Relaxed structures: SrFI on In2Se3-oct

In the stack, the two sheets are strained by up to about 3% to share a cell.

The stack (F24I24In30Se45Sr24), relaxed in r2SCAN+rVV10:
147
Lattice="12.0048 0 0 -6.0024 17.6652 0 0 0 30.4512" pbc="T T F"
Se 2.001 3.526 7.001
Se 6.002 3.526 7.002
Se 10.005 3.525 7.002
Se 0 7.058 7.003
Se 4.001 7.058 7.004
Se 8.003 7.059 7.002
Se -2.001 10.591 7.001
Se 2.001 10.591 7.004
Se 6.002 10.591 7.001
Se -4.002 14.124 7.002
Se 0 14.123 7.002
Se 4.001 14.123 7.002
Se -2.001 17.657 7.002
Se 2.001 17.657 7.003
Se 6.003 17.657 7.002
In 2.002 1.189 8.236
In 6.003 1.188 8.238
In 10.006 1.189 8.239
In -0.001 4.72 8.238
In 4.002 4.72 8.238
In 8.003 4.72 8.237
In -2.001 8.255 8.238
In 2.001 8.254 8.238
In 6.002 8.255 8.237
In -4.003 11.786 8.236
In -0.001 11.785 8.237
In 4.003 11.787 8.239
In -2.002 15.321 8.238
In 1.999 15.319 8.237
In 6.002 15.32 8.237
Se 2 1.175 10.749
Se 8.005 4.711 10.747
Se -1.999 8.242 10.748
Se 6.002 8.241 10.748
Se -4.002 11.777 10.745
Se -1.999 15.308 10.748
Se 5.999 15.305 10.749
Se 6.003 1.177 10.751
Se 10.004 1.175 10.75
Se 0.001 4.71 10.751
Se 4 4.711 10.751
Se 2.001 8.24 10.753
Se 0.003 11.775 10.751
Se 4 11.773 10.753
Se 2.001 15.307 10.751
In 0.001 2.348 12.429
In 8.005 2.348 12.432
In 4.001 2.35 12.431
In -1.998 5.881 12.424
In 2 5.882 12.436
In 6.002 5.881 12.429
In 0.001 9.413 12.431
In 4.002 9.413 12.433
In 8.003 9.414 12.423
In 2.001 12.949 12.435
In 6.001 12.949 12.428
In -1.999 12.95 12.426
In -4.003 16.483 12.426
In 0 16.481 12.431
In 4.002 16.481 12.433
Se 0.002 0.01 13.744
Se 3.999 0.013 13.741
Se 2 3.546 13.749
Se 6.007 3.535 13.742
Se 10.001 3.533 13.739
Se -0.007 7.072 13.749
Se 8.006 7.066 13.725
Se -2.009 10.606 13.73
Se 6.012 10.605 13.737
Se -4 14.148 13.728
Se -0.004 14.136 13.748
Se 2.001 17.663 13.746
Se 4.006 7.073 13.751
Se 2 10.604 13.754
Se 4.004 14.134 13.751
I 1.811 1.637 17.443
I 7.813 1.65 17.446
I 4.807 4.59 17.448
I 1.813 7.531 17.445
I 1.813 13.418 17.445
I -1.187 16.357 17.449
I 4.808 16.361 17.445
I -1.185 4.593 17.454
I 7.81 7.538 17.474
I -1.181 10.474 17.468
I 4.802 10.474 17.458
I -4.194 13.409 17.469
Sr 4.812 1.642 19.096
Sr 10.814 1.642 19.096
Sr 1.811 4.588 19.096
Sr 7.813 4.586 19.099
Sr -1.189 7.532 19.098
Sr 4.81 7.532 19.097
Sr 1.811 10.474 19.095
Sr 7.812 10.474 19.1
Sr -1.189 13.418 19.098
Sr 4.81 13.418 19.097
Sr -4.192 16.364 19.097
Sr 1.811 16.362 19.095
F 0.31 0.171 20.454
F 3.312 0.171 20.454
F 6.313 0.171 20.453
F 9.314 0.171 20.453
F 0.31 3.112 20.453
F 3.311 3.112 20.454
F 6.312 3.113 20.454
F 9.313 3.113 20.454
F 0.311 6.06 20.454
F 3.311 6.06 20.454
F 6.312 6.059 20.453
F 9.314 6.059 20.454
F -2.69 9.004 20.455
F 0.311 9.002 20.455
F 3.311 9.003 20.455
F 6.312 9.004 20.455
F -2.691 11.945 20.455
F 0.31 11.946 20.455
F 3.31 11.946 20.455
F 6.311 11.945 20.455
F -2.691 14.893 20.453
F 0.311 14.893 20.454
F 3.311 14.893 20.454
F 6.312 14.894 20.452
Sr 1.811 1.642 21.797
Sr 7.813 1.642 21.797
Sr -1.19 4.587 21.796
Sr 4.812 4.587 21.796
Sr 1.811 7.532 21.796
Sr 7.813 7.531 21.795
Sr -1.19 10.474 21.796
Sr 4.811 10.474 21.796
Sr -4.192 13.418 21.795
Sr 1.811 13.418 21.796
Sr -1.191 16.363 21.796
Sr 4.811 16.363 21.796
I 4.812 1.642 23.456
I 10.814 1.642 23.456
I 1.811 4.586 23.456
I 7.813 4.586 23.456
I -1.191 7.53 23.456
I 4.812 7.53 23.456
I 1.811 10.475 23.456
I 7.813 10.475 23.456
I -1.191 13.419 23.456
I 4.812 13.419 23.456
I -4.192 16.363 23.456
I 1.81 16.363 23.456
